Relaxed surfaces of Fe2NiO4 (Imma)

Miller indices refer to the conventional cell with roughly a = 5.9 Å, b = 11.8 Å, c = 8.5 Å. A slab's termination, or an adsorbate's site, needn't be the most stable one. Unless it was free, the lattice is the bulk crystal's, which may come from another functional.

A (001) slab (24 Fe, 12 Ni and 48 O atoms, net moment 24 μB), relaxed in r2SCAN+U with the first 30 atoms held:
84
Lattice="5.889 0 0 0 11.985 0 0 0 26.667" pbc="T T F"
Fe 2.945 7.397 11.246
Fe 2.945 10.581 11.246
O 0 2.996 12.061
O 0 0.098 12.201
O 0 5.895 12.201
Ni 1.472 1.536 12.282
Ni 4.417 1.536 12.282
Ni 1.472 4.456 12.282
Ni 4.417 4.456 12.282
O 0 8.989 12.284
O 2.945 8.989 12.281
O 2.945 0.098 12.364
O 2.945 5.895 12.364
O 2.945 2.996 12.504
Fe 0 7.397 13.319
Fe 0 10.581 13.319
Fe 2.945 8.989 14.226
Fe 2.945 0 14.37
O 1.563 1.484 14.37
O 4.326 1.484 14.37
O 1.563 4.509 14.37
O 4.326 4.509 14.37
Fe 2.945 5.993 14.37
O 1.563 7.476 14.371
O 4.326 7.476 14.371
O 1.563 10.501 14.371
O 4.326 10.501 14.371
Fe 2.945 2.996 14.515
Fe 0 1.405 15.421
Fe 0 4.588 15.421
O 2.945 6 7.945
O 2.944 8.982 7.915
O 2.945 3.221 8.086
O 0 3.436 8.132
O 2.944 11.767 8.147
O 0 6.122 8.191
Ni 1.54 7.55 8.183
Ni 4.349 7.55 8.183
Ni 1.523 10.422 8.197
Ni 4.365 10.422 8.197
O 0 11.616 8.222
Fe 1.552 4.57 8.28
Fe 4.337 4.57 8.28
O 0 8.953 8.27
Fe 2.944 1.47 8.977
Fe 0 0.03 10.096
O 1.396 1.492 10.128
O 4.493 1.492 10.128
Fe 0 2.952 10.057
O 1.343 4.556 10.19
O 4.546 4.556 10.19
O 1.386 7.508 10.202
O 4.503 7.508 10.202
O 1.378 10.458 10.236
O 4.511 10.458 10.236
Fe 0 6.015 10.267
Fe 0 9.012 10.354
O 0 2.997 16.424
O 2.952 6.069 16.393
Ni 1.48 7.496 16.437
Ni 4.426 7.488 16.44
O 2.945 8.988 16.355
Ni 1.463 10.49 16.437
Ni 4.409 10.482 16.436
O 2.937 11.909 16.394
O 2.945 2.997 16.526
O 0.014 6.106 16.498
O 0 8.988 16.504
O 5.875 11.872 16.499
Fe 2.94 1.392 17.609
Fe 2.949 4.601 17.61
Fe 0 2.996 18.31
Fe 0.009 6.004 18.44
Fe 5.888 8.988 18.45
Fe 5.881 11.973 18.44
O 1.296 1.475 18.54
O 4.581 1.468 18.548
O 1.309 4.525 18.548
O 4.594 4.517 18.54
O 1.416 7.607 18.549
O 4.473 10.371 18.55
O 4.571 7.527 18.556
Fe 2.943 8.993 18.562
O 1.32 10.449 18.557

A (120) slab (40 Fe, 20 Ni and 80 O atoms, net moment 40 μB), relaxed in r2SCAN+U:
140
Lattice="8.3513 0 0 0 16.8037 0 0 0 24.5095" pbc="T T F"
O 2.33 3.597 7.775
O 6.022 11.999 7.775
Fe 2.612 1.644 7.88
Fe 5.739 10.046 7.88
O 6.417 0.104 7.998
O 0.048 1.948 8.033
O 4.201 6.179 8.017
O 6.36 8.325 7.996
O 1.934 8.506 7.998
O 8.303 10.349 8.033
O 4.151 14.58 8.017
O 1.991 16.727 7.996
Ni 6.379 2.12 8.118
O 6.027 4.163 8.106
Ni 1.972 10.522 8.118
O 2.325 12.565 8.106
O 4.383 2.072 8.156
Fe 4.099 4.303 8.195
Ni 6.224 6.229 8.151
O 8.207 6.447 8.166
Fe 0.051 8.359 8.177
O 3.968 10.474 8.156
Fe 4.252 12.705 8.195
Ni 2.128 14.631 8.151
O 0.144 14.849 8.166
Fe 8.3 16.761 8.177
Fe 3.114 7.393 8.909
Fe 5.238 15.795 8.909
Fe 0.932 3.248 9.017
Fe 7.419 11.65 9.017
O 2.205 1.97 9.964
O 6.146 10.372 9.964
O 6.249 2.149 10.145
O 2.082 6.218 10.071
Fe 0.117 6.254 10.078
O 2.102 10.551 10.145
O 6.269 14.619 10.071
Fe 8.234 14.656 10.078
O 4.21 0.014 10.192
Fe 4.282 2.028 10.178
O 4.166 4.069 10.16
Ni 6.241 4.205 10.176
O 8.315 4.246 10.232
O 6.417 6.26 10.22
Ni 6.227 8.289 10.179
O 8.294 8.301 10.155
O 4.141 8.416 10.192
Fe 4.069 10.43 10.178
O 4.185 12.471 10.16
O 0.037 12.647 10.232
Ni 2.11 12.607 10.176
O 1.934 14.662 10.22
O 0.057 16.703 10.155
Ni 2.125 16.691 10.179
Fe 7.359 1.059 11.178
Fe 0.992 9.461 11.178
Fe 3.102 5.166 11.258
Fe 5.249 13.568 11.258
Ni 2.099 1.997 12.227
O 4.181 1.965 12.164
O 6.348 4.212 12.238
O 8.304 6.138 12.205
O 4.17 10.367 12.164
Ni 6.252 10.398 12.227
O 2.003 12.614 12.238
O 0.047 14.54 12.205
O 0.047 2.117 12.305
O 2.003 4.043 12.272
Fe 0 4.128 12.255
O 4.17 6.291 12.345
Ni 6.252 6.259 12.283
O 2.067 8.329 12.255
Fe 4.002 8.329 12.255
O 6.017 8.329 12.255
O 8.304 10.519 12.305
O 6.348 12.445 12.272
Fe 0 12.53 12.255
Ni 2.099 14.661 12.283
O 4.181 14.693 12.345
O 2.335 16.73 12.255
Fe 4.35 16.73 12.255
O 6.285 16.73 12.255
Fe 5.249 3.09 13.252
Fe 0.992 7.197 13.332
Fe 3.102 11.491 13.252
Fe 7.359 15.598 13.332
O 1.934 1.996 14.29
O 0.037 4.01 14.277
Ni 2.11 4.051 14.334
O 4.185 4.186 14.349
Fe 4.069 6.227 14.331
O 4.141 8.241 14.317
Ni 6.227 8.368 14.331
O 6.417 10.397 14.29
O 8.315 12.412 14.277
Ni 6.241 12.452 14.334
O 4.166 12.588 14.349
Fe 4.282 14.629 14.331
O 4.21 16.643 14.317
Ni 2.125 16.77 14.331
O 6.269 2.038 14.438
Fe 8.234 2.001 14.431
O 2.102 6.106 14.365
O 8.294 8.356 14.355
Fe 0.117 10.403 14.431
O 2.082 10.44 14.438
O 6.249 14.508 14.365
O 0.057 16.758 14.355
O 6.146 6.285 14.546
O 2.205 14.687 14.546
Fe 7.419 5.008 15.492
Fe 0.932 13.409 15.492
Fe 5.238 0.862 15.601
Fe 3.114 9.264 15.601
O 0.144 1.809 16.343
Fe 4.252 3.953 16.315
Fe 0.051 8.298 16.333
O 8.207 10.211 16.343
Fe 4.099 12.355 16.315
Fe 8.3 16.7 16.333
Ni 2.128 2.026 16.359
O 2.325 4.093 16.403
Ni 1.972 6.135 16.392
O 3.968 6.183 16.353
Ni 6.224 10.428 16.359
O 6.027 12.494 16.403
Ni 6.379 14.537 16.392
O 4.383 14.585 16.353
O 4.151 2.077 16.492
O 8.303 6.308 16.476
O 1.934 8.151 16.511
O 6.36 8.332 16.514
O 4.201 10.479 16.492
O 0.048 14.71 16.476
O 6.417 16.553 16.511
O 1.991 16.734 16.514
Fe 5.739 6.611 16.63
Fe 2.612 15.013 16.63
O 6.022 4.659 16.734
O 2.33 13.06 16.734

A (001) slab (24 Fe, 12 Ni and 48 O atoms, net moment 24 μB), relaxed in r2SCAN+U with the first 39 atoms held:
84
Lattice="5.889 0 0 0 11.985 0 0 0 26.8873" pbc="T T F"
O 0 2.996 11.243
O 2.945 2.996 11.246
O 2.945 6.09 11.163
Ni 1.472 7.529 11.244
Ni 4.417 7.529 11.244
Ni 1.472 10.449 11.244
Ni 4.417 10.449 11.244
O 2.945 11.887 11.163
O 0 6.09 11.326
O 0 11.887 11.326
O 0 8.989 11.466
Fe 2.945 1.405 12.281
Fe 2.945 4.588 12.281
Fe 0 2.996 13.188
Fe 0 0 13.332
O 1.382 1.484 13.333
O 4.507 1.484 13.333
O 1.382 4.509 13.333
O 4.507 4.509 13.333
Fe 0 5.993 13.332
O 1.382 7.476 13.331
O 4.507 7.476 13.331
O 1.382 10.501 13.331
O 4.507 10.501 13.331
Fe 0 8.989 13.477
Fe 2.945 7.397 14.383
Fe 2.945 10.581 14.383
O 0 2.996 15.198
O 0 0.098 15.338
O 0 5.895 15.338
Ni 1.472 1.536 15.42
Ni 4.417 1.536 15.42
Ni 1.472 4.456 15.42
Ni 4.417 4.456 15.42
O 0 8.989 15.421
O 2.945 8.989 15.418
O 2.945 0.098 15.501
O 2.945 5.895 15.501
O 2.945 2.996 15.642
O 0 8.989 6.858
Fe 0 7.688 8.144
Fe 0 10.29 8.144
O 1.651 7.451 9.068
O 4.238 7.451 9.068
Fe 2.945 8.989 9.148
O 1.651 10.527 9.068
O 4.238 10.527 9.068
O 1.612 1.506 9.155
O 4.277 1.506 9.155
O 1.612 4.487 9.155
O 4.277 4.487 9.155
Fe 2.945 0.075 9.255
Fe 2.945 5.917 9.255
Fe 2.945 2.996 9.377
Fe 0 1.411 10.15
Fe 0 4.582 10.15
O 2.945 8.989 11.074
Fe 0 7.398 16.465
Fe 0 10.58 16.465
Fe 2.945 8.989 17.325
O 1.572 7.518 17.456
O 4.317 7.518 17.456
O 1.572 10.46 17.456
O 4.317 10.46 17.456
Fe 2.945 0.029 17.609
O 1.584 1.511 17.565
O 4.305 1.511 17.565
Fe 2.945 2.996 17.561
O 1.584 4.482 17.565
O 4.305 4.482 17.565
Fe 2.945 5.963 17.609
Fe 0 1.395 18.721
Fe 0 4.597 18.721
O 2.945 8.989 19.445
O 2.945 6.375 19.48
Ni 1.425 7.569 19.499
Ni 4.464 7.569 19.499
Ni 1.425 10.409 19.499
Ni 4.464 10.409 19.499
O 2.945 11.603 19.48
O 0 2.996 19.6
O 0 6.278 19.556
O 0 11.7 19.556
O 0 8.989 19.723

A (130) slab (32 Fe, 16 Ni and 64 O atoms, net moment 32 μB), relaxed in r2SCAN+U with the first 42 atoms held:
112
Lattice="8.3513 0 0 -4.1757 10.6743 0 0 0 27.0285" pbc="T T F"
O 2.169 5.856 11.122
Fe 4.176 5.801 11.203
O -2.169 5.746 11.283
O -0.001 3.675 11.553
Ni 6.263 3.72 11.647
O 4.176 3.824 11.655
Fe -3.125 9.026 11.693
Fe 0.144 1.682 12.029
O 2.089 1.682 12.029
O 6.485 1.682 12.029
Fe 1.051 5.012 12.365
O 0.001 10.214 12.403
Ni 2.088 10.318 12.411
O 4.175 10.364 12.505
O 2.006 8.292 12.775
O -2.006 8.183 12.936
Fe 0 8.238 12.856
O 4.176 6.112 13.206
Fe 3.125 0.788 13.346
Ni -2.088 6.157 13.3
O -0.001 6.261 13.308
O 2.086 4.119 13.682
Fe 4.031 4.119 13.682
O 6.042 4.119 13.682
Fe 3.125 7.449 14.018
O -0.001 1.977 14.057
Ni 6.263 2.081 14.064
O 4.176 2.126 14.158
O 6.345 0.055 14.428
Fe 0 0 14.509
O -2.169 10.62 14.589
O -0.001 8.548 14.859
Fe 1.051 3.225 14.999
Ni -2.088 8.594 14.953
O 4.176 8.698 14.961
O -1.866 6.556 15.335
Fe 0.144 6.556 15.335
O 2.089 6.556 15.335
O 4.176 4.413 15.71
Ni 6.263 4.517 15.717
Fe 1.051 9.886 15.671
O -0.001 4.563 15.811
O -1.825 4.815 7.03
O 1.661 4.871 7.058
Fe -0.092 4.67 7.235
O 4.109 2.814 7.552
O 0.108 2.93 7.62
Ni 2.119 2.896 7.568
O 2.288 0.811 7.801
O 6.077 0.752 8.026
Fe 4.261 1.004 8.019
Fe -1.716 9.116 8.114
Fe 5.266 4.143 8.242
O 4.238 9.395 8.228
O 0.068 9.709 8.324
Ni 2.144 9.502 8.396
O -2.205 7.348 8.628
O 2.319 7.525 8.749
Fe 4.231 7.508 8.837
Fe 0.908 0.228 8.966
Ni 2.072 5.472 9.042
O -0.004 5.332 9.097
O 4.162 5.488 9.121
O 1.987 3.421 9.505
Fe -0.046 3.331 9.601
O 6.317 3.329 9.614
O 4.17 1.235 9.996
Ni 6.239 1.294 9.991
O -0.047 1.39 10.039
Fe -1.106 6.593 9.976
O -2.123 9.861 10.229
Fe -0.115 9.931 10.407
O 1.879 9.899 10.403
Fe 3.116 2.6 10.73
O 4.164 7.772 10.796
O -0.046 7.926 10.821
Ni 2.06 7.864 10.772
O 6.181 2.47 16.13
O 2.2 2.392 16.213
Fe 4.213 2.459 16.168
O 0.002 0.344 16.512
Ni 2.075 0.386 16.565
O 4.151 0.466 16.567
Fe 3.091 5.652 16.649
Fe 4.066 9.014 16.931
O -2.298 9.027 16.956
O 2.148 9.13 16.999
O -0.065 6.849 17.334
Ni -2.097 6.959 17.317
O 4.181 6.995 17.42
Fe 7.271 1.611 17.463
O 6.31 4.939 17.753
Fe -0.069 4.783 17.935
O 2.042 4.769 17.937
Ni 2.014 2.722 18.178
O 4.102 2.709 18.241
O 0.039 2.879 18.202
Fe 4.226 0.692 18.52
O 2.298 0.767 18.629
O 6.142 0.706 18.741
Fe 4.898 4.329 18.819
Fe 2.094 9.419 18.913
Ni -2.138 9.521 18.929
O 4.103 9.252 18.994
Fe -0.054 7.445 19.158
O 0.056 9.461 19.156
Fe 4.327 7.341 19.356
O -2.076 7.587 19.352
O 2.063 7.627 19.604
O 0.169 5.633 19.7
Ni 2.082 5.665 19.712
O 4.024 5.566 19.943

A (110) slab (16 Fe, 8 Ni and 32 O atoms, net moment 16 μB), relaxed in r2SCAN+U with the first 21 atoms held:
56
Lattice="7.8751 0 0 -3.4469 7.0807 0 0 0 24.1375" pbc="T T F"
O -2.834 6.698 10.286
Ni 1.725 1.383 10.39
Fe 6.263 2.248 10.415
O 2.759 3.199 10.448
Fe 1.113 4.229 11.034
O 2.103 5.976 10.991
O 0.124 2.481 11.077
O -0.532 5.259 11.62
Fe 3.839 6.21 11.653
Ni 0.501 7.074 11.678
O 5.06 1.759 11.782
O 2.404 1.221 12.355
Fe 3.47 2.925 12.355
O 4.501 4.574 12.355
O 1.725 3.845 12.929
Ni 0.625 2.072 13.033
O 7.319 0.348 13.091
Fe -1.614 4.695 13.057
O 1.088 6.803 13.634
Fe 5.673 1.377 13.677
O -1.064 3.032 13.72
O -1.07 2.636 6.737
O 1.032 7.069 7.159
Fe 5.388 1.611 7.28
O 3.769 2.476 7.688
Ni 2.825 0.755 7.826
Fe 0.205 3.169 7.857
O -1.748 6.239 7.852
O 3.322 5.476 8.349
O 1.121 1.636 8.378
Fe 4.468 6.963 8.458
O 6.273 1.026 8.971
Fe 3.801 3.808 8.976
Ni 1.618 6.364 8.974
O 0.486 4.572 9.071
O 5.647 3.845 9.584
Fe -1.217 5.542 9.629
O 3.295 0.173 9.747
Ni 2.846 0.652 14.279
O 4.03 2.416 14.28
Fe 1.601 5.13 14.355
O -1.752 6.01 14.372
O 1.079 1.581 15.029
Fe 4.4 6.916 15.15
O 3.325 5.289 15.156
O 6.324 1.071 15.636
Ni -0.484 2.813 15.593
O 0.447 4.525 15.675
Fe 4.053 3.662 15.779
O 3.434 0.053 16.233
Fe -1.134 5.521 16.184
O 5.828 3.833 16.356
Fe 4.799 1.262 16.72
Ni 1.971 1.263 16.796
O -2.54 6.695 16.86
O 3.387 2.541 17.146
